Relaxed structures from a DFT study of the aqueous equilibrium HCN ⇌ CN⁻ + H⁺; ligand, in any protonation state: cyanide

They can include metastable forms and fragments. Learned potentials proposed many of the starting structures.

A dissolved species (1 C, 1 H and 1 N atoms, singlet), relaxed in B3LYP-D4 in a continuum of water:
3
pbc="F F F"
C 0.003 -0.023 -0.004
N -0.141 1.106 0.199
H 0.138 -1.083 -0.195

A dissolved species with 12 outer waters (1 C, 25 H, 1 N and 12 O atoms, singlet), relaxed in B3LYP-D4 in a continuum of water:
39
pbc="F F F"
C -0.492 -4.394 1.44
N -1.132 -5.351 1.322
H 0.085 -3.452 1.518
O 3.099 -0.642 0.625
H 2.776 0.29 0.71
H 3.316 -0.75 -0.313
O 2.855 4.44 0.85
H 2.468 4.992 1.546
H 2.553 3.52 1.051
O -0.028 0.75 2.64
H 0.194 -0.157 2.328
H -0.715 1.047 2.004
O 0.641 -1.688 1.393
H 0.041 -1.486 0.633
H 1.54 -1.423 1.085
O -1.682 1.465 0.474
H -1.043 1.938 -0.114
H -2.522 1.943 0.405
O -1.079 -1.011 -0.645
H -1.472 -0.193 -0.264
H -1.831 -1.607 -0.883
O 0.447 0.053 -2.661
H 1.315 -0.378 -2.639
H -0.092 -0.419 -1.977
O 0.348 2.328 -1.11
H 0.472 1.627 -1.792
H 0.742 3.17 -1.441
O 1.977 1.84 1.029
H 1.403 1.968 0.231
H 1.339 1.545 1.722
O 1.639 4.7 -1.622
H 2.073 4.714 -0.733
H 1.066 5.482 -1.637
O -3.127 -2.658 -1.448
H -3.987 -2.213 -1.41
H -3.283 -3.551 -1.055
O -3.556 -5.178 -0.379
H -3.554 -5.856 -1.073
H -2.795 -5.404 0.19

A dissolved species with 12 outer waters (1 C, 25 H, 1 N and 12 O atoms, singlet), relaxed in B3LYP-D4 in a continuum of water:
39
pbc="F F F"
C -1.836 -2.164 -1.859
N -2.035 -2.826 -0.931
H -1.615 -1.515 -2.733
O 2.14 -0.917 -1.015
H 1.546 -0.144 -0.809
H 3.043 -0.569 -0.944
O -0.973 -2.503 1.794
H 0.004 -2.507 1.624
H -1.373 -2.796 0.954
O 0.309 1.513 3.295
H 0.068 2.016 4.088
H 0.7 2.168 2.66
O -1.317 0.194 1.484
H -1.222 -0.778 1.652
H -0.877 0.65 2.237
O 0.462 1.089 -0.403
H -0.183 0.704 0.243
H -0.101 1.409 -1.147
O -3.168 1.005 -0.374
H -2.564 0.749 0.365
H -3.762 1.672 0.001
O 1.409 3.008 1.305
H 1.085 2.396 0.596
H 0.978 3.857 1.125
O 1.608 -1.176 -3.718
H 1.66 -2.114 -3.954
H 1.821 -1.142 -2.754
O -1.422 1.803 -2.299
H -2.141 1.593 -1.647
H -1.555 2.727 -2.558
O -1.033 -0.345 -4.026
H -0.081 -0.586 -3.941
H -1.146 0.473 -3.493
O 1.727 -2.322 1.408
H 1.888 -1.862 0.554
H 1.936 -1.654 2.103
O 2.243 -0.462 3.401
H 2.231 -0.879 4.276
H 1.545 0.235 3.44

A dissolved species with 12 outer waters (1 C, 25 H, 1 N and 12 O atoms, singlet), relaxed in B3LYP-D4 in a continuum of water:
39
pbc="F F F"
C -3.333 0.129 0.247
N -4.075 0.999 0.411
H -2.607 -0.689 0.088
O 3.571 -1.82 -0.3
H 3.173 -2.545 -0.834
H 3.119 -1.012 -0.633
O -1.099 1.958 2.566
H -1.926 1.557 2.875
H -1.38 2.776 2.084
O -1.87 4.253 1.266
H -2.838 4.149 1.091
H -1.462 4.308 0.389
O 1.985 -1.878 1.986
H 1.416 -1.099 1.788
H 2.616 -1.902 1.227
O 0.132 -3.761 1.281
H -0.325 -4.063 2.08
H 0.833 -3.135 1.603
O 0.294 0.138 1.064
H -0.23 0.8 1.58
H -0.353 -0.489 0.668
O 1.946 0.297 -1.115
H 2.16 1.193 -1.463
H 1.372 0.422 -0.322
O 2.618 2.763 -2.182
H 3.155 3.298 -1.576
H 1.85 3.321 -2.382
O -1.22 -1.867 -0.208
H -0.695 -1.819 -1.039
H -0.817 -2.601 0.317
O 2.171 -3.711 -1.828
H 1.541 -3.02 -2.144
H 2.643 -4.004 -2.622
O -4.564 3.793 0.914
H -4.536 2.836 0.701
H -4.954 4.212 0.131
O 0.487 -1.601 -2.385
H 0.183 -1.358 -3.272
H 1.02 -0.832 -2.051

A dissolved species (1 C and 1 N atoms, charge -1, singlet), relaxed in B3LYP-D4 in a continuum of water:
2
pbc="F F F"
C 0.56 -0.041 -0.178
N -0.56 0.041 0.178

A dissolved species with 12 outer waters (1 C, 24 H, 1 N and 12 O atoms, charge -1, singlet), relaxed in B3LYP-D4 in a continuum of water:
38
pbc="F F F"
C 1.719 -3.029 0.715
N 0.987 -3.074 -0.202
O -0.884 -0.84 0.556
H -0.336 -1.638 0.421
H -0.226 -0.102 0.679
O -1.205 2.293 -2.071
H -1.539 1.368 -2.07
H -1.307 2.587 -1.134
O -1.286 2.985 0.623
H -2.082 2.57 1.031
H -0.537 2.388 0.843
O 0.845 1.198 0.814
H 1.218 1.342 -0.093
H 1.606 1.043 1.426
O 2.077 -0.576 -3.255
H 2.087 -0.396 -4.207
H 1.321 -1.206 -3.119
O 3.263 -1.964 2.896
H 2.776 -2.409 2.146
H 4.188 -2.236 2.791
O -2.727 -0.64 2.54
H -3.389 -1.34 2.432
H -2.05 -0.812 1.837
O 2.886 0.734 2.594
H 3.724 1.115 2.289
H 3.066 -0.236 2.692
O -1.932 -0.408 -1.901
H -2.87 -0.651 -1.923
H -1.638 -0.559 -0.963
O 1.514 1.709 -1.788
H 0.576 1.939 -1.992
H 1.705 0.902 -2.322
O -3.567 1.846 1.741
H -4.231 1.721 1.047
H -3.328 0.93 2.032
O 0.01 -2.277 -2.729
H -0.734 -1.667 -2.528
H 0.301 -2.61 -1.846

A dissolved species with 12 outer waters (1 C, 24 H, 1 N and 12 O atoms, charge -1, singlet), relaxed in B3LYP-D4 in a continuum of water:
38
pbc="F F F"
C 1.98 0.568 -1.355
N 2.752 -0.196 -0.908
O 0.609 -1.643 0.77
H 0.314 -0.956 1.422
H 1.224 -1.166 0.181
O -1.963 1.327 0.631
H -2.671 0.64 0.561
H -2.402 2.211 0.633
O -2.897 3.912 0.39
H -2.426 4.079 -0.464
H -3.839 3.998 0.18
O -0.708 1.52 -1.805
H 0.254 1.297 -1.679
H -1.122 1.392 -0.914
O 2.396 -3.416 1.87
H 1.692 -2.797 1.552
H 2.499 -3.214 2.812
O -3.629 -0.836 0.466
H -4.364 -0.78 -0.164
H -2.952 -1.415 0.024
O -1.661 -2.29 -0.724
H -0.846 -2.072 -0.214
H -1.567 -1.805 -1.577
O -1.39 4.168 -1.904
H -1.884 4.34 -2.72
H -1.096 3.224 -1.971
O -0.224 0.339 2.456
H -0.893 0.772 1.866
H -0.727 0.026 3.223
O -1.462 -0.795 -3.065
H -1.234 0.085 -2.669
H -2.332 -0.67 -3.472
O 4.376 -2.126 0.344
H 3.826 -1.442 -0.111
H 3.735 -2.621 0.905
O 6.185 -0.849 1.959
H 6.907 -1.48 2.092
H 5.539 -1.327 1.379

A dissolved species with 12 outer waters (1 C, 24 H, 1 N and 12 O atoms, charge -1, singlet), relaxed in B3LYP-D4 in a continuum of water:
38
pbc="F F F"
C 2.522 -1.48 0.672
N 1.501 -2.008 0.429
O -1.283 0.304 -2.74
H -2.034 0.119 -2.127
H -0.552 0.565 -2.135
O 1.494 4.109 1.867
H 2.098 4.185 2.621
H 0.683 3.67 2.231
O 4.354 0.751 0.914
H 5.133 0.589 0.359
H 3.812 -0.081 0.844
O -0.341 -3.439 -1.232
H -0.331 -2.981 -2.107
H 0.307 -2.952 -0.674
O -1.405 0.919 1.051
H -1.276 0.031 1.471
H -0.676 0.962 0.385
O 0.638 0.818 -0.802
H 1.02 -0.03 -0.513
H 1.344 1.495 -0.614
O -3.233 -0.172 -0.81
H -2.706 0.295 -0.124
H -3.123 -1.122 -0.577
O -0.384 -2.094 -3.643
H -1.042 -2.46 -4.253
H -0.75 -1.212 -3.363
O -0.752 2.874 2.823
H -1.509 3.477 2.878
H -1.033 2.163 2.187
O -2.642 -2.78 -0.017
H -3.232 -3.543 0.071
H -1.839 -3.1 -0.516
O 2.579 2.598 -0.182
H 3.251 1.995 0.216
H 2.225 3.129 0.571
O -1.006 -1.659 1.954
H -0.149 -1.826 1.508
H -1.661 -2.11 1.375
